Relaxed structures: Fm-3m PtIn2(111) on P63mc BeO(10-10)

2 cells of PtIn2(111) on 3 of BeO(10-10), with [10-1] along [0001]; the film is strained by +3.1% and −3.3% in the plane and +0.6% along its normal. The learned potential PET-MAD placed the film on the substrate, for up to three pairs of terminations. DFT then relaxed up to 6 Å on each side of the interface, with the rest of the substrate held and the rest of the film rigid, and the same atoms of each slab alone.

The interface (42 Be, 16 In, 42 O and 8 Pt atoms), relaxed in r2SCAN+rVV10:
108
Lattice="0 4.3662 0 -8.0661 0 0 0 0 43.2" pbc="T T F"
O -5.379 2.743 6.686
O -2.69 2.743 6.686
O -0.001 2.743 6.686
Be -5.379 4.226 6.909
Be -2.69 4.226 6.909
Be -0.002 4.226 6.909
Be -6.723 2.197 7.32
Be -4.034 2.197 7.32
Be -1.345 2.197 7.32
O -6.724 0.538 7.386
O -4.035 0.538 7.386
O -1.346 0.538 7.386
O -6.723 2.722 8.978
O -4.034 2.722 8.978
O -1.345 2.722 8.978
Be -6.722 4.351 9.009
Be -4.033 4.351 9.009
Be -1.344 4.351 9.009
O -5.377 0.537 9.737
O -2.689 0.537 9.737
O 0 0.537 9.737
Be -5.378 2.193 9.73
Be -2.689 2.193 9.73
Be -0.001 2.193 9.73
Be -5.377 0 11.291
Be -2.689 0 11.291
Be 0 0 11.291
O -5.377 2.716 11.291
O -2.689 2.716 11.291
O 0 2.716 11.291
O -6.722 0.533 12.068
O -4.033 0.533 12.068
O -1.344 0.533 12.068
Be -6.722 2.183 12.068
Be -4.033 2.183 12.068
Be -1.344 2.183 12.068
Be -6.722 0 13.62
Be -4.033 0 13.62
Be -1.344 0 13.62
O -6.722 2.716 13.62
O -4.033 2.716 13.62
O -1.344 2.716 13.62
O -5.377 0.533 14.396
O -2.689 0.533 14.396
O 0 0.533 14.396
Be -5.377 2.183 14.396
Be -2.689 2.183 14.396
Be 0 2.183 14.396
Be -5.377 0 15.948
Be -2.689 0 15.948
Be 0 0 15.948
O -5.377 2.716 15.948
O -2.689 2.716 15.948
O 0 2.716 15.948
O -6.722 0.533 16.724
O -4.033 0.533 16.724
O -1.344 0.533 16.724
Be -6.722 2.183 16.724
Be -4.033 2.183 16.724
Be -1.344 2.183 16.724
Be -6.718 0.011 18.289
Be -4.034 0.008 18.287
Be -1.346 0.008 18.284
O -6.726 2.719 18.286
O -4.03 2.717 18.28
O -1.343 2.718 18.284
O -5.375 0.539 19.029
O -2.681 0.538 19.046
O -0.009 0.537 19.047
Be -5.372 2.17 19.028
Be -2.693 2.173 19.026
Be -0.001 2.171 19.023
O -5.373 2.724 20.625
O -2.688 2.727 20.63
Be -8.044 0.017 20.671
Be -5.372 0.018 20.682
Be -2.716 0.014 20.672
O -0.008 2.728 20.657
Be -6.713 2.068 21.17
Be -4.029 2.078 21.238
Be -1.359 2.098 21.18
O -6.721 0.568 21.299
O -4.033 0.566 21.309
O -1.342 0.568 21.371
In -1.413 0.392 23.719
In -5.402 2.623 23.899
Pt -2.753 2.586 24.566
Pt -6.816 0.429 24.735
In -4.115 0.417 25.589
In -0.153 2.602 25.552
In -6.736 0.42 27.432
In -2.717 2.602 27.354
Pt -4.103 0.419 28.328
Pt -0.096 2.604 28.292
In -1.486 0.421 29.24
In -5.519 2.604 29.24
In -4.087 0.421 31.071
In -0.053 2.604 31.071
Pt -1.44 0.421 32.01
Pt -5.473 2.604 32.01
In -6.865 0.422 32.939
In -2.832 2.606 32.939
In -1.403 0.423 34.765
In -5.436 2.606 34.765
Pt -6.81 0.422 35.705
Pt -2.777 2.605 35.705
In -4.159 0.422 36.554
In -0.126 2.605 36.554

The strained slab of Fm-3m PtIn2(111) alone (16 In and 8 Pt atoms), relaxed in r2SCAN+rVV10:
24
Lattice="0 4.3662 0 -8.0661 0 0 0 0 25.92" pbc="T T F"
In -1.377 0.44 6.504
In -5.41 2.623 6.504
Pt -6.77 0.441 7.457
Pt -2.737 2.624 7.457
In -4.129 0.441 8.373
In -0.096 2.624 8.373
In -6.726 0.442 10.195
In -2.693 2.625 10.195
Pt -4.1 0.442 11.11
Pt -0.067 2.625 11.11
In -1.469 0.442 12.037
In -5.502 2.625 12.037
In -4.069 0.442 13.868
In -0.036 2.625 13.868
Pt -1.423 0.443 14.807
Pt -5.456 2.626 14.807
In -6.848 0.444 15.736
In -2.814 2.627 15.736
In -1.385 0.444 17.562
In -5.418 2.627 17.562
Pt -6.793 0.443 18.502
Pt -2.76 2.626 18.502
In -4.141 0.443 19.351
In -0.108 2.626 19.351
